Relaxed structures: Pm-3m ScPt(110) on Pnma SrSnO3(001)

3 cells of ScPt(110) on 1 of SrSnO3(001), with [1-11] along [100]; the film is strained by +0.6% and +0.5% in the plane and −0.4% along its normal. The learned potential PET-MAD placed the film on the substrate, for up to three pairs of terminations. DFT then relaxed up to 6 Å on each side of the interface, with the rest of the substrate held and the rest of the film rigid, and the same atoms of each slab alone.

The interface (42 O, 15 Pt, 15 Sc, 14 Sn and 14 Sr atoms), relaxed in r2SCAN+rVV10:
100
Lattice="5.7189 0 0 0 8.081 0 0 0 44.8" pbc="T T F"
O 1.72 4.113 7.293
O 1.72 8.008 7.294
O 5.391 2.02 7.871
Sr 2.829 2.022 8.011
Sr 2.865 6.062 8.213
Sn 0.104 0.051 8.378
Sn 0.104 3.989 8.378
O 5.427 6.061 8.47
O 4.044 0.218 9.432
O 4.045 3.822 9.433
O 1.123 0.256 10.1
O 1.123 3.783 10.099
O 2.738 6.06 10.745
Sn 2.858 -0.001 11.14
Sn 2.857 4.04 11.14
Sr 5.521 2.021 11.193
Sr 0.133 6.061 11.191
O 2.976 2.02 11.527
O 4.475 4.323 12.398
O 4.475 7.799 12.398
O 1.615 4.323 12.773
O 1.615 7.799 12.773
O 0.071 2.02 13.634
Sn 0 0 14.015
Sr 2.712 2.02 14.044
Sn 0 4.04 14.015
Sr 3.007 6.061 13.986
O 5.648 6.061 14.395
O 4.103 0.282 15.257
O 4.103 3.758 15.257
O 1.244 0.282 15.632
O 1.244 3.758 15.632
O 2.789 6.061 16.494
Sr 5.571 2.02 16.845
Sn 2.859 0 16.874
Sn 2.859 4.04 16.874
Sr 0.148 6.061 16.903
O 2.93 2.02 17.254
O 4.475 4.323 18.116
O 4.475 7.799 18.116
O 1.615 4.323 18.491
O 1.615 7.799 18.491
O 0.071 2.02 19.353
Sn 0 0 19.733
Sn 0 4.04 19.733
Sr 3.007 6.061 19.704
Sr 2.712 2.02 19.762
O 5.648 6.061 20.113
O 4.103 0.282 20.975
O 4.103 3.758 20.975
O 1.247 3.8 21.336
O 1.228 0.26 21.354
O 2.763 6.073 22.238
Sr 5.572 2.068 22.48
Sn 2.861 4.062 22.571
Sn 2.851 8.069 22.585
Sr 0.109 6.044 22.677
O 2.92 2.011 22.777
O 4.443 4.328 23.841
O 4.357 7.751 24.034
O 1.559 4.229 24.206
O 1.57 7.848 24.216
O 5.478 2.015 24.896
Sr 2.82 2.113 25.142
Sr 2.966 5.978 25.326
Sn 0.035 0.085 25.568
Sn 5.693 3.883 25.649
O 5.627 5.969 25.974
O 3.738 3.961 26.451
O 3.21 1.357 27.368
Sc 5.592 5.901 28.008
Sc 3.491 3.21 28.193
Sc 1.7 0.571 28.335
Pt 0.689 3.283 28.413
Pt 4.735 0.33 28.493
Pt 2.666 6.07 28.601
Sc 5.331 1.972 30.584
Pt 4.462 4.637 30.596
Sc 1.549 4.672 30.576
Pt 0.57 7.316 30.627
Sc 3.492 7.372 30.646
Pt 2.391 2.011 30.715
Sc 1.489 0.663 32.893
Pt 4.349 0.663 32.893
Pt 0.536 3.357 32.893
Sc 3.396 3.357 32.893
Pt 2.442 6.05 32.893
Sc 5.302 6.05 32.893
Pt 2.443 2.008 35.213
Sc 5.303 2.008 35.173
Sc 1.49 4.702 35.173
Pt 4.35 4.702 35.213
Pt 0.537 7.395 35.213
Sc 3.396 7.396 35.173
Pt 4.348 0.662 37.252
Pt 0.535 3.356 37.252
Pt 2.441 6.05 37.252
Sc 1.487 0.666 37.498
Sc 3.394 3.36 37.498
Sc 5.3 6.054 37.498

The strained slab of Pm-3m ScPt(110) alone (15 Pt and 15 Sc atoms), relaxed in r2SCAN+rVV10:
30
Lattice="5.7189 0 0 0 8.081 0 0 0 22.4" pbc="T T F"
Sc 1.542 0.66 6.594
Sc 3.449 3.353 6.594
Sc 5.355 6.047 6.594
Pt 4.402 0.655 6.84
Pt 0.59 3.349 6.84
Pt 2.496 6.043 6.84
Pt 2.499 2.003 8.877
Sc 5.357 2.002 8.92
Sc 1.544 4.696 8.92
Pt 4.406 4.697 8.877
Pt 0.593 7.39 8.877
Sc 3.451 7.39 8.92
Sc 1.541 0.659 11.2
Pt 4.401 0.659 11.2
Pt 0.588 3.353 11.2
Sc 3.447 3.353 11.2
Pt 2.494 6.047 11.2
Sc 5.354 6.047 11.2
Pt 2.495 2.004 13.52
Sc 5.354 2.005 13.48
Sc 1.542 4.698 13.48
Pt 4.402 4.698 13.52
Pt 0.589 7.392 13.52
Sc 3.448 7.392 13.48
Pt 4.399 0.659 15.56
Pt 0.587 3.352 15.56
Pt 2.493 6.046 15.56
Sc 1.539 0.663 15.806
Sc 3.446 3.356 15.806
Sc 5.352 6.05 15.806

The interface (42 O, 15 Pt, 15 Sc, 14 Sn and 14 Sr atoms), relaxed in r2SCAN+rVV10:
100
Lattice="5.7189 0 0 0 8.081 0 0 0 44.8" pbc="T T F"
O 3.877 4.15 7.209
O 1.741 7.946 7.311
O 0.167 2.074 7.974
Sr 2.769 2.086 8.107
Sr 2.857 6.077 8.302
Sn 0.165 0.056 8.438
Sn 5.439 4.011 8.399
O 5.6 6.061 8.645
O 4.072 0.272 9.419
O 1.373 3.887 9.709
O 4.222 3.526 9.884
O 1.148 0.187 10.181
O 2.856 6.059 10.829
Sn 2.881 0.006 11.213
Sr 5.653 2.052 11.246
Sn 2.849 4.03 11.227
Sr 0.142 6.07 11.255
O 2.812 2.007 11.638
O 4.475 4.323 12.473
O 4.475 7.799 12.473
O 1.615 4.323 12.848
O 1.615 7.799 12.848
O 0.071 2.02 13.709
Sn 0 0 14.09
Sr 2.712 2.02 14.119
Sn 0 4.04 14.09
Sr 3.007 6.061 14.061
O 5.648 6.061 14.47
O 4.103 0.282 15.332
O 4.103 3.758 15.332
O 1.244 0.282 15.707
O 1.244 3.758 15.707
O 2.789 6.061 16.569
Sn 2.859 0 16.949
Sr 5.571 2.02 16.92
Sn 2.859 4.04 16.949
Sr 0.148 6.061 16.978
O 2.93 2.02 17.329
O 4.475 4.323 18.191
O 4.475 7.799 18.191
O 1.615 4.323 18.566
O 1.615 7.799 18.566
O 0.071 2.02 19.427
Sn 0 0 19.808
Sr 2.712 2.02 19.837
Sn 0 4.04 19.808
Sr 3.007 6.061 19.779
O 5.648 6.061 20.188
O 4.103 0.282 21.05
O 4.103 3.758 21.05
O 1.239 0.229 21.44
O 1.271 3.748 21.355
O 2.881 6.059 22.293
Sr 5.586 2.022 22.575
Sn 2.806 4.061 22.662
Sr 0.059 6.061 22.701
Sn 2.876 8.058 22.67
O 2.899 2.02 22.909
O 4.537 7.843 23.904
O 1.333 4.414 24.065
O 4.237 4.249 24.181
O 1.645 7.791 24.334
O 0.18 2.017 25.023
Sr 2.85 2.04 25.28
Sr 2.938 6.029 25.502
Sn 0.035 0.09 25.623
Sn 0.051 3.946 25.681
O 0.013 6.097 26.128
O 3.87 0.214 26.478
O 1.975 3.905 26.548
Sc 0.08 6.08 28.149
Sc 3.892 0.653 28.329
Pt 1.064 0.697 28.447
Sc 2.013 3.425 28.375
Pt 4.819 3.371 28.436
Pt 2.946 6.102 28.756
Sc 0.079 2.038 30.622
Pt 2.949 2.033 30.708
Pt 1.002 4.741 30.713
Sc 3.931 4.709 30.679
Pt 4.877 7.419 30.72
Sc 1.949 7.452 30.682
Pt 1.024 0.686 32.961
Sc 3.883 0.686 32.961
Sc 1.977 3.379 32.961
Pt 4.837 3.379 32.961
Sc 0.071 6.073 32.961
Pt 2.93 6.073 32.961
Sc 0.071 2.034 35.241
Sc 3.884 4.728 35.241
Sc 1.978 7.421 35.241
Pt 2.931 2.034 35.281
Pt 1.025 4.728 35.281
Pt 4.837 7.421 35.281
Pt 1.023 0.686 37.32
Pt 4.835 3.38 37.32
Pt 2.929 6.073 37.32
Sc 3.881 0.682 37.566
Sc 1.975 3.376 37.566
Sc 0.069 6.07 37.566
